Relaxed structures: P63/mmc YSF(0001) on P63/mmc Al5C3N(0001)

6 cells of YSF(0001) on 8 of Al5C3N(0001), with [10-10] along [11-20]; the film is strained by −4.7% and −4.7% in the plane and +2.3% along its normal. The learned potential PET-MAD placed the film on the substrate, for up to three pairs of terminations. DFT then relaxed up to 6 Å on each side of the interface, with the rest of the substrate held and the rest of the film rigid, and the same atoms of each slab alone.

The interface (80 Al, 48 C, 36 F, 16 N, 36 S and 36 Y atoms), relaxed in r2SCAN+rVV10:
252
Lattice="6.6445 0 0 0 11.5086 0 0 0 60.48" pbc="T T F"
N 1.663 2.874 6.797
N 4.986 2.874 6.797
N 0.002 5.751 6.797
N 3.324 5.751 6.797
N 1.663 8.628 6.797
N 4.986 8.628 6.797
N 0.002 11.505 6.797
N 3.324 11.505 6.797
Al 1.663 0.956 6.936
Al 4.985 0.956 6.936
Al 0.001 3.833 6.936
Al 3.324 3.833 6.936
Al 1.663 6.71 6.936
Al 4.985 6.71 6.936
Al 0.001 9.587 6.936
Al 3.324 9.587 6.936
Al 1.662 2.873 8.827
Al 4.985 2.873 8.827
Al 0.001 5.75 8.827
Al 3.324 5.75 8.827
Al 1.662 8.628 8.827
Al 4.985 8.628 8.827
Al 0.001 11.505 8.827
Al 3.324 11.505 8.827
C 1.663 0.955 9.147
C 4.986 0.955 9.147
C 0.002 3.832 9.147
C 3.324 3.832 9.147
C 1.663 6.71 9.147
C 4.986 6.71 9.147
C 0.002 9.587 9.147
C 3.324 9.587 9.147
Al 1.661 0.959 11.059
Al 4.984 0.959 11.059
Al 0 3.836 11.059
Al 3.322 3.836 11.059
Al 1.661 6.714 11.059
Al 4.984 6.714 11.059
Al 0 9.591 11.059
Al 3.322 9.591 11.059
C 0 0 12.049
C 3.322 0 12.049
C 1.661 2.877 12.049
C 4.983 2.877 12.049
C 0 5.754 12.049
C 3.322 5.754 12.049
C 1.661 8.632 12.049
C 4.983 8.632 12.049
Al 0 1.918 13.04
Al 3.322 1.918 13.04
Al 1.661 4.795 13.04
Al 4.983 4.795 13.04
Al 0 7.672 13.04
Al 3.322 7.672 13.04
Al 1.661 10.55 13.04
Al 4.983 10.55 13.04
C 0 1.918 14.956
C 3.322 1.918 14.956
C 1.661 4.795 14.956
C 4.983 4.795 14.956
C 0 7.672 14.956
C 3.322 7.672 14.956
C 1.661 10.55 14.956
C 4.983 10.55 14.956
Al 0 0 15.248
Al 3.322 0 15.248
Al 1.661 2.877 15.248
Al 4.983 2.877 15.248
Al 0 5.754 15.248
Al 3.322 5.754 15.248
Al 1.661 8.632 15.248
Al 4.983 8.632 15.248
N 0 0 17.238
N 3.322 0 17.238
Al 0 1.918 17.238
Al 3.322 1.918 17.238
N 1.661 2.877 17.238
N 4.983 2.877 17.238
Al 1.661 4.795 17.238
Al 4.983 4.795 17.238
N 0 5.754 17.238
N 3.322 5.754 17.238
Al 0 7.672 17.238
Al 3.322 7.672 17.238
N 1.661 8.632 17.238
N 4.983 8.632 17.238
Al 1.661 10.55 17.238
Al 4.983 10.55 17.238
Al 0 0 19.229
Al 3.322 0 19.229
Al 1.661 2.877 19.229
Al 4.983 2.877 19.229
Al 0 5.754 19.229
Al 3.322 5.754 19.229
Al 1.661 8.632 19.229
Al 4.983 8.632 19.229
C 0 1.918 19.521
C 3.322 1.918 19.521
C 1.661 4.795 19.521
C 4.983 4.795 19.521
C 0 7.672 19.521
C 3.322 7.672 19.521
C 1.661 10.55 19.521
C 4.983 10.55 19.521
Al 0.033 1.913 21.441
Al 1.666 4.849 21.438
Al 4.973 4.78 21.444
Al 0.002 7.67 21.434
Al 3.285 7.664 21.435
Al 4.977 10.49 21.419
Al 1.664 10.581 21.433
Al 3.306 1.921 21.454
C 0.04 -0.001 22.398
C 6.641 5.765 22.435
C 1.652 8.614 22.429
C 4.973 8.623 22.391
C 3.305 11.504 22.422
C 1.67 2.881 22.476
C 4.976 2.885 22.47
C 3.285 5.753 22.458
Al 5.027 0.851 23.319
Al 0.046 3.874 23.392
Al 4.948 6.729 23.397
Al 0.025 9.597 23.422
Al 3.299 9.562 23.398
Al 1.637 0.97 23.54
Al 3.277 3.884 23.46
Al 1.593 6.763 23.53
C 5.054 0.893 25.199
Al 5.03 2.769 25.194
C 6.623 3.826 25.315
C 4.909 6.745 25.298
C 0.007 9.582 25.313
C 3.325 9.588 25.302
C 1.717 0.976 25.548
C 3.4 3.856 25.453
C 1.554 6.727 25.512
Al 4.99 8.655 25.54
Al 3.415 11.484 25.47
Al 6.508 5.737 25.672
Al 3.266 5.834 25.674
Al 1.654 2.961 25.793
Al 1.663 8.713 25.787
Al 6.627 11.448 25.812
F 6.202 5.572 27.56
F 1.761 8.758 27.634
F 0.082 11.448 27.632
F 1.626 3.09 27.661
F 3.121 5.654 27.719
Y 4.429 3.902 27.839
F 3.965 1.811 27.877
Y 1.898 0.978 28.19
Y 1.271 6.834 28.376
S 6.614 8.869 30.14
S 3.179 11.022 30.179
S 0.057 1.472 30.25
S 3.287 3.315 30.336
S 6.631 5.178 30.316
S 3.218 7.085 30.3
Y 5.506 10.921 31.54
Y 5.466 7.13 31.818
Y 2.136 9.056 31.768
Y 2.194 1.349 31.942
Y 5.513 3.264 31.856
Y 2.166 5.213 31.923
S 4.472 1.273 33.311
S 4.379 9.108 33.27
S 0.968 10.926 33.303
S 1.066 3.278 33.399
S 4.409 5.195 33.373
S 1.032 7.163 33.363
F 2.152 1.354 35.674
F 5.474 3.272 35.674
F 2.152 5.191 35.674
F 5.474 7.109 35.674
F 2.152 9.027 35.674
F 5.474 10.945 35.674
Y 4.367 1.354 36.1
Y 1.045 3.272 36.1
Y 4.367 5.19 36.1
Y 1.045 7.108 36.1
Y 4.367 9.026 36.1
Y 1.045 10.944 36.1
F 6.582 1.354 36.529
F 3.259 3.272 36.529
F 6.582 5.191 36.529
F 3.259 7.109 36.529
F 6.582 9.027 36.529
F 3.259 10.945 36.529
S 4.366 1.355 38.845
S 1.044 3.273 38.845
S 4.366 5.192 38.845
S 1.044 7.11 38.845
S 4.366 9.028 38.845
S 1.044 10.946 38.845
Y 2.152 1.354 40.374
Y 5.474 3.272 40.374
Y 2.152 5.19 40.374
Y 5.474 7.108 40.374
Y 2.152 9.026 40.374
Y 5.474 10.944 40.374
S 6.581 1.354 41.903
S 3.259 3.272 41.903
S 6.581 5.19 41.903
S 3.259 7.108 41.903
S 6.581 9.026 41.903
S 3.259 10.944 41.903
F 4.369 1.351 44.217
F 1.046 3.269 44.217
F 4.369 5.188 44.217
F 1.046 7.106 44.217
F 4.369 9.024 44.217
F 1.046 10.942 44.217
Y 6.584 1.351 44.647
Y 3.262 3.27 44.647
Y 6.584 5.188 44.647
Y 3.262 7.106 44.647
Y 6.584 9.024 44.647
Y 3.262 10.942 44.647
F 2.154 1.351 45.075
F 5.477 3.27 45.075
F 2.154 5.188 45.075
F 5.477 7.106 45.075
F 2.154 9.024 45.075
F 5.477 10.942 45.075
S 6.582 1.353 47.39
S 3.259 3.271 47.39
S 6.582 5.189 47.39
S 3.259 7.107 47.39
S 6.582 9.025 47.39
S 3.259 10.943 47.39
Y 5.451 3.271 48.901
Y 5.451 7.107 48.901
Y 5.451 10.943 48.901
Y 2.182 1.353 48.961
Y 2.182 5.189 48.961
Y 2.182 9.025 48.961
S 4.398 1.359 50.428
S 4.398 5.195 50.428
S 4.398 9.031 50.428
S 0.997 3.27 50.563
S 0.997 7.106 50.563
S 0.997 10.942 50.563
Y 6.509 1.379 52.445
Y 6.509 5.215 52.445
Y 6.509 9.052 52.445
F 5.747 3.263 53.081
F 5.747 7.099 53.081
F 5.747 10.935 53.081
F 1.432 1.561 53.623
F 1.432 5.397 53.623
F 1.432 9.233 53.623

The strained slab of P63/mmc YSF(0001) alone (36 F, 36 S and 36 Y atoms), relaxed in r2SCAN+rVV10:
108
Lattice="6.6445 0 0 0 11.5086 0 0 0 40.32" pbc="T T F"
F 1.453 0.169 6.77
F 4.999 8.591 6.996
F 3.161 3.029 7.335
F 4.071 5.691 7.409
F 0.785 6.292 7.409
F 0.77 3.279 7.905
Y 1.936 1.433 8.189
Y 2.23 4.854 8.18
Y 5.534 7.103 8.154
S 3.279 6.935 10.144
S 6.438 8.89 10.139
S 3.129 11.085 10.121
S 6.621 1.317 10.209
S 6.617 5.251 10.247
S 3.091 3.26 10.314
Y 2.093 9.021 11.5
Y 5.441 3.236 11.616
Y 5.39 10.912 11.597
Y 2.101 5.19 11.937
Y 5.43 7.101 11.9
Y 2.075 1.287 11.959
S 4.219 9.061 13.221
S 0.928 10.791 13.243
S 4.399 1.329 13.26
S 0.909 3.266 13.325
S 4.373 5.099 13.31
S 1.049 7.201 13.295
F 2.092 1.329 15.61
F 5.414 3.247 15.61
F 2.092 5.165 15.61
F 5.414 7.083 15.61
F 2.092 9.001 15.61
F 5.414 10.919 15.61
Y 4.308 1.328 16.036
Y 0.985 3.246 16.036
Y 4.308 5.165 16.036
Y 0.985 7.083 16.036
Y 4.308 9.001 16.036
Y 0.985 10.919 16.036
F 6.522 1.329 16.465
F 3.2 3.247 16.465
F 6.522 5.165 16.465
F 3.2 7.083 16.465
F 6.522 9.001 16.465
F 3.2 10.919 16.465
S 4.306 1.33 18.781
S 0.984 3.248 18.781
S 4.306 5.166 18.781
S 0.984 7.084 18.781
S 4.306 9.002 18.781
S 0.984 10.921 18.781
Y 2.092 1.328 20.31
Y 5.414 3.246 20.31
Y 2.092 5.164 20.31
Y 5.414 7.082 20.31
Y 2.092 9.001 20.31
Y 5.414 10.919 20.31
S 6.521 1.328 21.839
S 3.199 3.246 21.839
S 6.521 5.165 21.839
S 3.199 7.083 21.839
S 6.521 9.001 21.839
S 3.199 10.919 21.839
F 4.309 1.326 24.153
F 0.986 3.244 24.153
F 4.309 5.162 24.153
F 0.986 7.08 24.153
F 4.309 8.998 24.153
F 0.986 10.916 24.153
Y 6.525 1.326 24.583
Y 3.202 3.244 24.583
Y 6.525 5.162 24.583
Y 3.202 7.08 24.583
Y 6.525 8.998 24.583
Y 3.202 10.916 24.583
F 2.095 1.326 25.01
F 5.417 3.244 25.01
F 2.095 5.162 25.01
F 5.417 7.08 25.01
F 2.095 8.998 25.01
F 5.417 10.916 25.01
S 6.522 1.327 27.326
S 3.2 3.245 27.326
S 6.522 5.163 27.326
S 3.199 7.082 27.326
S 6.522 9 27.326
S 3.199 10.918 27.326
Y 5.391 3.245 28.836
Y 5.391 7.082 28.836
Y 5.391 10.918 28.836
Y 2.122 1.327 28.896
Y 2.122 5.163 28.896
Y 2.122 9 28.896
S 4.338 1.333 30.364
S 4.338 5.169 30.364
S 4.338 9.006 30.364
S 0.937 3.244 30.499
S 0.937 7.08 30.499
S 0.937 10.917 30.499
Y 6.449 1.354 32.381
Y 6.449 5.19 32.381
Y 6.449 9.026 32.381
F 5.688 3.237 33.017
F 5.688 7.073 33.017
F 5.688 10.91 33.017
F 1.373 1.535 33.559
F 1.373 5.372 33.559
F 1.373 9.208 33.559

The interface (80 Al, 48 C, 36 F, 16 N, 36 S and 36 Y atoms), relaxed in r2SCAN+rVV10:
252
Lattice="6.6445 0 0 0 11.5086 0 0 0 60.48" pbc="T T F"
Al -0.001 -0.001 6.772
Al 3.322 -0.001 6.772
Al 1.661 2.876 6.772
Al 4.983 2.876 6.772
Al -0.001 5.753 6.772
Al 3.322 5.753 6.772
Al 1.661 8.63 6.772
Al 4.983 8.63 6.772
C -0.001 1.917 7.015
C 3.322 1.917 7.015
C 1.661 4.794 7.015
C 4.983 4.794 7.015
C -0.001 7.671 7.015
C 3.322 7.671 7.015
C 1.661 10.549 7.015
C 4.983 10.549 7.015
Al 0.003 1.916 8.957
Al 3.326 1.916 8.957
Al 1.665 4.793 8.957
Al 4.987 4.793 8.957
Al 0.003 7.67 8.957
Al 3.326 7.67 8.957
Al 1.665 10.547 8.957
Al 4.987 10.547 8.957
C 1.662 2.875 9.964
C 4.984 2.875 9.964
C 0.001 5.753 9.964
C 3.323 5.753 9.964
C 1.662 8.63 9.964
C 4.984 8.63 9.964
C 0.001 11.507 9.964
C 3.323 11.507 9.964
Al 1.661 0.958 10.949
Al 4.984 0.958 10.949
Al 0 3.835 10.949
Al 3.323 3.835 10.949
Al 1.661 6.712 10.949
Al 4.984 6.712 10.949
Al 0 9.589 10.949
Al 3.323 9.589 10.949
C 1.661 0.959 12.862
C 4.983 0.959 12.862
C 0 3.836 12.862
C 3.322 3.836 12.862
C 1.661 6.713 12.862
C 4.983 6.713 12.862
C 0 9.591 12.862
C 3.322 9.591 12.862
Al 0 0 13.154
Al 3.322 0 13.154
Al 1.661 2.877 13.154
Al 4.983 2.877 13.154
Al 0 5.754 13.154
Al 3.322 5.754 13.154
Al 1.661 8.632 13.154
Al 4.983 8.632 13.154
N 0 0 15.145
N 3.322 0 15.145
Al 1.661 0.959 15.145
Al 4.983 0.959 15.145
N 1.661 2.877 15.145
N 4.983 2.877 15.145
Al 0 3.836 15.145
Al 3.322 3.836 15.145
N 0 5.754 15.145
N 3.322 5.754 15.145
Al 1.661 6.713 15.145
Al 4.983 6.713 15.145
N 1.661 8.632 15.145
N 4.983 8.632 15.145
Al 0 9.591 15.145
Al 3.322 9.591 15.145
Al 0 0 17.135
Al 3.322 0 17.135
Al 1.661 2.877 17.135
Al 4.983 2.877 17.135
Al 0 5.754 17.135
Al 3.322 5.754 17.135
Al 1.661 8.632 17.135
Al 4.983 8.632 17.135
C 1.661 0.959 17.427
C 4.983 0.959 17.427
C 0 3.836 17.427
C 3.322 3.836 17.427
C 1.661 6.713 17.427
C 4.983 6.713 17.427
C 0 9.591 17.427
C 3.322 9.591 17.427
Al 1.661 0.959 19.343
Al 4.983 0.959 19.343
Al 0 3.836 19.343
Al 3.322 3.836 19.343
Al 1.661 6.713 19.343
Al 4.983 6.713 19.343
Al 0 9.591 19.343
Al 3.322 9.591 19.343
C 0 0 20.334
C 3.322 0 20.334
C 1.661 2.877 20.334
C 4.983 2.877 20.334
C 0 5.754 20.334
C 3.322 5.754 20.334
C 1.661 8.632 20.334
C 4.983 8.632 20.334
Al 0.007 1.907 21.29
Al 3.316 1.927 21.334
Al 1.65 4.78 21.338
Al 4.993 4.797 21.31
Al 0.007 7.691 21.307
Al 4.995 10.555 21.345
Al 3.318 7.677 21.36
Al 1.659 10.545 21.359
C 0.006 1.902 23.166
C 5 4.803 23.222
C 0.015 7.708 23.2
C 3.324 1.94 23.252
C 1.644 4.784 23.262
C 3.316 7.659 23.312
C 1.677 10.541 23.296
C 4.996 10.553 23.264
Al 5.038 2.842 23.512
Al 3.292 5.719 23.54
Al 0.037 5.832 23.548
Al 0.019 0.036 23.599
Al 3.333 0.01 23.557
Al 1.608 2.858 23.591
Al 1.634 8.629 23.612
Al 5.023 8.627 23.592
Al 5.059 4.779 25.218
Al 3.346 1.958 25.363
Al 3.365 7.663 25.432
Al 4.996 10.571 25.422
N 6.602 5.789 25.543
Al 1.696 10.601 25.535
N 3.363 0.061 25.593
N 1.656 2.835 25.574
N 4.993 2.927 25.587
Al 1.562 4.76 25.605
N 3.386 5.686 25.647
N 4.972 8.658 25.593
N 0.006 11.503 25.584
Al 6.622 1.907 25.821
Al 6.597 7.68 25.821
N 1.711 8.633 25.79
F 1.548 4.852 27.519
F 0.068 1.821 27.655
F 6.613 7.762 27.653
F 1.908 10.745 27.712
Y 3.6 4.957 27.875
F 3.229 7.126 28.023
F 3.284 2.809 28.079
Y 1.78 8.649 28.403
Y 1.889 1.286 28.654
S 0.803 6.981 30.444
S 3.963 8.905 30.432
S 0.754 10.784 30.395
S 3.995 1.143 30.499
S 0.811 3.049 30.462
S 4.096 5.024 30.523
Y 6.344 5.034 31.95
Y 6.226 8.857 31.932
Y 6.246 1.185 31.992
Y 2.973 6.978 32.037
Y 2.98 3.093 32.079
Y 2.94 10.761 32.085
S 5.231 3.129 33.532
S 5.219 6.939 33.518
S 5.191 10.764 33.539
S 1.803 1.188 33.567
S 1.859 5.038 33.55
S 1.776 8.853 33.554
F 6.31 1.211 35.877
F 2.988 3.13 35.877
F 6.31 5.048 35.877
F 2.988 6.966 35.877
F 6.31 8.884 35.877
F 2.988 10.802 35.877
Y 1.881 1.211 36.304
Y 5.203 3.129 36.304
Y 1.881 5.047 36.304
Y 5.203 6.965 36.304
Y 1.881 8.883 36.304
Y 5.203 10.801 36.304
F 4.095 1.211 36.733
F 0.773 3.13 36.733
F 4.095 5.048 36.733
F 0.773 6.966 36.733
F 4.095 8.884 36.733
F 0.773 10.802 36.733
S 1.88 1.212 39.048
S 5.202 3.131 39.048
S 1.88 5.049 39.048
S 5.202 6.967 39.048
S 1.88 8.885 39.048
S 5.202 10.803 39.048
Y 6.31 1.211 40.578
Y 2.988 3.129 40.578
Y 6.31 5.047 40.578
Y 2.988 6.965 40.578
Y 6.31 8.883 40.578
Y 2.988 10.801 40.578
S 4.095 1.211 42.107
S 0.772 3.129 42.107
S 4.095 5.047 42.107
S 0.772 6.965 42.107
S 4.095 8.883 42.107
S 0.772 10.801 42.107
F 1.882 1.208 44.421
F 5.205 3.126 44.421
F 1.882 5.045 44.421
F 5.205 6.963 44.421
F 1.882 8.881 44.421
F 5.205 10.799 44.421
Y 4.098 1.208 44.85
Y 0.776 3.127 44.85
Y 4.098 5.045 44.85
Y 0.776 6.963 44.85
Y 4.098 8.881 44.85
Y 0.776 10.799 44.85
F 6.313 1.208 45.278
F 2.99 3.127 45.278
F 6.313 5.045 45.278
F 2.99 6.963 45.278
F 6.313 8.881 45.278
F 2.99 10.799 45.278
S 4.095 1.21 47.593
S 0.773 3.128 47.593
S 4.095 5.046 47.593
S 0.773 6.964 47.593
S 4.095 8.882 47.593
S 0.773 10.8 47.593
Y 6.287 1.21 49.104
Y 6.287 5.046 49.104
Y 6.287 8.882 49.104
Y 3.018 3.128 49.164
Y 3.018 6.964 49.164
Y 3.018 10.8 49.164
S 5.234 3.134 50.631
S 5.234 6.97 50.631
S 5.234 10.806 50.631
S 1.833 1.209 50.766
S 1.833 5.045 50.766
S 1.833 8.881 50.766
Y 0.701 3.154 52.649
Y 0.701 6.99 52.649
Y 0.701 10.827 52.649
F 6.583 1.202 53.284
F 6.583 5.038 53.284
F 6.583 8.874 53.284
F 2.269 3.336 53.827
F 2.269 7.172 53.827
F 2.269 11.008 53.827
